Relaxed point defects in Hf4ZrC5 (I4/m)

Each is one defect in a periodic cell, named by the atoms that it adds and removes. Nearby atoms may have rearranged, and its site needn't be the most stable one. Unless it was free, the lattice is the bulk crystal's, which may come from another functional.

One interstitial H atom (C20HHf16Zr4), relaxed in r2SCAN with the lattice free:
41
Lattice="-7.3589 -0.0104 -4.6523 7.3443 -7.3623 9.3112 -14.7328 -0.014 0.0239" pbc="T T T"
C -19.159 -1.487 -2.303
C -11.788 -1.471 -2.315
Hf -16.943 -0.779 -2.315
Hf -9.567 -0.751 -2.329
C -7.364 -0.016 -2.324
C -11.055 -3.695 0.013
Hf -16.206 -2.967 0.016
Hf -8.835 -2.958 0.011
C -13.996 -2.24 0.015
C -6.627 -2.237 0.007
Hf -11.796 -1.476 0.019
Hf -4.426 -1.482 0.003
C -9.587 -0.749 0.005
C -2.225 -0.739 -0.009
Zr -14.74 -0.017 0.011
Zr -7.37 -0.017 0.012
Hf -15.46 -5.166 2.344
Hf -8.106 -5.164 2.328
C -13.28 -4.443 2.344
C -5.912 -4.44 2.337
Zr -11.058 -3.693 2.34
C -8.833 -2.954 2.336
C -1.468 -2.939 2.326
Hf -6.637 -2.219 2.338
Hf 0.729 -2.223 2.325
Zr -3.69 -3.613 2.355
Hf -10.292 -5.923 4.593
C -12.519 -6.646 4.677
C -5.161 -6.641 4.666
Hf -2.963 -5.898 4.676
C -8.122 -5.155 4.661
C -0.759 -5.149 4.651
Hf -5.907 -4.427 4.665
Hf 1.471 -4.427 4.659
C -11.057 -3.699 4.677
H 3.626 -5.513 6.352
C -7.389 -7.375 6.998
Hf 2.124 -6.675 7.008
Hf -5.178 -6.637 6.993
C -2.954 -5.914 6.986
C 4.448 -5.924 7.014
